Relaxed crystal structures

Ti3NbIn2N2 (P3m1), relaxed in PBEsol:
{"group": "P3m1", "cell": {"a": 3.079, "c": 13.944}, "sites": [["Ti", "1a", 0, 0, 0], ["Ti", "1a", 0, 0, 0.3395], ["Ti", "1b", "1/3", "2/3", 0.4937], ["Nb", "1b", "1/3", "2/3", 0.8363], ["In", "1a", 0, 0, 0.6629], ["In", "1b", "1/3", "2/3", 0.1698], ["N", "1c", "2/3", "1/3", 0.4163], ["N", "1c", "2/3", "1/3", 0.9261]]}
